Relaxed surfaces of Te5Sb2O16F8 (P21/c)

Miller indices refer to the conventional cell with roughly a = 29.4 Å, b = 5.0 Å, c = 5.2 Å, beta = 91.7°. A slab's termination, or an adsorbate's site, needn't be the most stable one. Unless it was free, the lattice is the bulk crystal's, which may come from another functional.

A (100) slab (16 F, 32 O, 4 Sb and 10 Te atoms), relaxed in r2SCAN+rVV10 with the first 42 atoms held:
62
Lattice="4.9236 0 0 0 5.2204 0 0 0 41.856" pbc="T T F"
F 4.332 0.306 12.146
F 3.053 2.916 12.146
O 0.945 1.976 13.389
O 1.517 4.586 13.389
Te 0 0.406 13.883
Te 2.462 3.016 13.883
O 3.407 1.446 14.376
O 3.979 4.057 14.376
F 0.592 0.507 15.619
F 1.87 3.117 15.619
F 3.054 0.177 17.151
F 4.332 2.787 17.151
O 1.52 1.856 18.359
O 0.941 4.466 18.359
Te 2.447 0.282 18.882
Te 0.015 2.892 18.882
O 3.981 1.314 19.362
O 3.404 3.924 19.362
O 1.755 0.377 20.647
O 0.707 2.988 20.647
O 3.195 2.427 21.882
O 4.19 5.037 21.882
Sb 2.596 0.707 22.331
Sb 4.789 3.317 22.331
F 0.873 1.633 22.895
F 1.589 4.243 22.895
O 3.103 0.805 24.168
O 4.282 3.415 24.168
O 1.54 2.532 25.438
O 0.921 5.142 25.438
Te 2.462 0.935 25.933
Te 0 3.545 25.933
O 4.002 1.948 26.429
O 3.383 4.559 26.429
O 1.82 1.064 27.699
O 0.641 3.675 27.699
F 4.05 0.237 28.972
F 3.335 2.847 28.972
Sb 2.327 1.163 29.536
Sb 0.134 3.773 29.536
O 0.734 2.053 29.985
O 1.728 4.664 29.985
F 3.085 0.44 7.224
F 4.3 3.05 7.224
O 1.536 2.143 8.432
O 0.926 4.753 8.432
Te 2.463 0.558 8.96
Te 4.922 3.168 8.96
O 3.998 1.582 9.488
O 3.387 4.192 9.488
F 1.834 0.67 10.696
F 0.627 3.281 10.696
O 3.189 1.486 31.227
O 4.197 4.097 31.227
O 0.92 0.581 32.491
O 1.542 3.191 32.491
Te 2.475 1.593 32.999
Te 4.91 4.203 32.999
O 3.382 0 33.549
O 4.003 2.61 33.549
F 1.846 1.714 34.732
F 0.616 4.325 34.732

A (100) slab (16 F, 32 O, 4 Sb and 10 Te atoms), relaxed in r2SCAN+rVV10:
62
Lattice="4.9236 0 0 0 5.2204 0 0 0 41.855" pbc="T T F"
F 4.297 0.312 7.184
F 3.088 2.923 7.184
O 0.927 2.014 8.389
O 1.534 4.624 8.389
Te 4.923 0.43 8.919
Te 2.463 3.04 8.919
O 3.389 1.456 9.451
O 3.997 4.066 9.451
F 0.633 0.543 10.653
F 1.829 3.153 10.653
F 3.082 0.127 12.12
F 4.303 2.737 12.12
O 1.542 1.835 13.306
O 0.92 4.446 13.306
Te 2.448 0.243 13.854
Te 0.014 2.853 13.854
O 4.004 1.255 14.357
O 3.382 3.865 14.357
O 1.732 0.345 15.627
O 0.73 2.956 15.627
O 3.184 2.411 16.848
O 4.201 5.022 16.848
Sb 2.594 0.681 17.314
Sb 4.792 3.291 17.314
F 0.866 1.6 17.902
F 1.596 4.21 17.902
O 3.133 0.792 19.157
O 4.252 3.402 19.157
O 1.56 2.549 20.405
O 0.902 5.159 20.405
Te 2.462 0.935 20.928
Te 0 3.545 20.928
O 4.022 1.931 21.45
O 3.364 4.541 21.45
O 1.791 1.078 22.698
O 0.671 3.688 22.698
F 4.058 0.27 23.953
F 3.328 2.88 23.953
Sb 2.33 1.189 24.541
Sb 0.132 3.799 24.541
O 0.722 2.069 25.007
O 1.74 4.679 25.007
O 3.191 1.524 26.228
O 4.194 4.135 26.228
O 0.92 0.615 27.498
O 1.542 3.225 27.498
Te 2.476 1.627 28.001
Te 4.91 4.237 28.001
O 3.382 0.034 28.549
O 4.003 2.645 28.549
F 1.841 1.743 29.735
F 0.621 4.353 29.735
F 4.291 1.327 31.202
F 3.094 3.937 31.202
O 1.535 0.414 32.404
O 0.927 3.024 32.404
Te 0.001 1.44 32.936
Te 2.461 4.05 32.936
O 3.389 2.466 33.466
O 3.996 5.076 33.466
F 0.626 1.557 34.671
F 1.836 4.168 34.671

A (100) slab (32 F, 64 O, 8 Sb and 20 Te atoms), relaxed in r2SCAN+rVV10 with the first 68 atoms held:
124
Lattice="4.9236 0 0 0 5.2204 0 0 0 70.963" pbc="T T F"
O 1.54 2.532 20.432
O 0.921 5.142 20.432
Te 2.462 0.935 20.928
Te 0 3.545 20.928
O 4.002 1.948 21.423
O 3.383 4.559 21.423
O 1.82 1.064 22.693
O 0.641 3.675 22.693
F 4.05 0.237 23.966
F 3.335 2.847 23.966
Sb 2.327 1.163 24.53
Sb 0.134 3.773 24.53
O 0.734 2.053 24.979
O 1.728 4.664 24.979
O 3.169 1.492 26.214
O 4.216 4.103 26.214
O 0.943 0.556 27.499
O 1.519 3.166 27.499
Te 2.477 1.588 27.979
Te 4.909 4.198 27.979
O 3.403 0.014 28.502
O 3.982 2.624 28.502
F 1.87 1.693 29.71
F 0.592 4.303 29.71
F 4.332 1.363 31.242
F 3.054 3.973 31.242
O 1.517 0.423 32.485
O 0.945 3.034 32.485
Te 0 1.464 32.978
Te 2.462 4.074 32.978
O 3.407 2.504 33.472
O 3.979 5.114 33.472
F 0.592 1.564 34.715
F 1.87 4.174 34.715
F 3.053 1.241 36.248
F 4.332 3.851 36.248
O 0.945 0.301 37.491
O 1.517 2.911 37.491
Te 2.462 1.341 37.985
Te 0 3.951 37.985
O 3.979 2.381 38.478
O 3.407 4.991 38.478
F 1.87 1.442 39.721
F 0.592 4.052 39.721
F 4.332 1.112 41.253
F 3.054 3.722 41.253
O 1.52 0.181 42.461
O 0.941 2.791 42.461
Te 0.015 1.217 42.984
Te 2.447 3.827 42.984
O 3.404 2.249 43.464
O 3.981 4.859 43.464
O 0.707 1.312 44.749
O 1.755 3.922 44.749
O 3.195 0.751 45.984
O 4.19 3.361 45.984
Sb 4.789 1.642 46.433
Sb 2.596 4.252 46.433
F 1.589 2.568 46.997
F 0.873 5.178 46.997
O 4.282 1.74 48.27
O 3.103 4.35 48.27
O 1.54 0.856 49.54
O 0.921 3.466 49.54
Te 0 1.87 50.035
Te 2.462 4.48 50.035
O 4.002 0.273 50.531
O 3.383 2.883 50.531
F 4.297 0.316 7.179
F 3.088 2.926 7.179
O 0.927 2.018 8.384
O 1.534 4.628 8.384
Te 4.923 0.434 8.914
Te 2.463 3.044 8.914
O 3.389 1.459 9.446
O 3.997 4.069 9.446
F 0.633 0.547 10.648
F 1.829 3.157 10.648
F 3.082 0.136 12.116
F 4.303 2.746 12.116
O 1.541 1.844 13.302
O 0.92 4.455 13.302
Te 2.448 0.252 13.85
Te 0.014 2.862 13.85
O 4.003 1.264 14.353
O 3.382 3.874 14.353
O 1.732 0.355 15.622
O 0.73 2.965 15.622
O 3.184 2.423 16.844
O 4.202 5.033 16.844
Sb 2.593 0.692 17.309
Sb 4.792 3.303 17.309
F 0.866 1.611 17.899
F 1.596 4.221 17.899
O 3.123 0.805 19.152
O 4.263 3.415 19.152
O 0.661 2 51.811
O 1.801 4.61 51.811
F 3.328 1.194 53.064
F 4.058 3.804 53.064
Sb 0.132 2.112 53.654
Sb 2.33 4.722 53.654
O 0.722 0.381 54.119
O 1.74 2.992 54.119
O 4.193 2.45 55.341
O 3.192 5.06 55.341
O 1.542 1.541 56.61
O 0.92 4.151 56.61
Te 4.91 2.553 57.113
Te 2.476 5.163 57.113
O 4.003 0.96 57.661
O 3.382 3.571 57.661
F 1.841 0.059 58.847
F 0.621 2.669 58.847
F 3.094 2.258 60.315
F 4.291 4.868 60.315
O 0.927 1.346 61.517
O 1.535 3.956 61.517
Te 2.461 2.371 62.049
Te 0.001 4.981 62.049
O 3.389 0.787 62.579
O 3.996 3.397 62.579
F 1.836 2.489 63.784
F 0.626 5.099 63.784
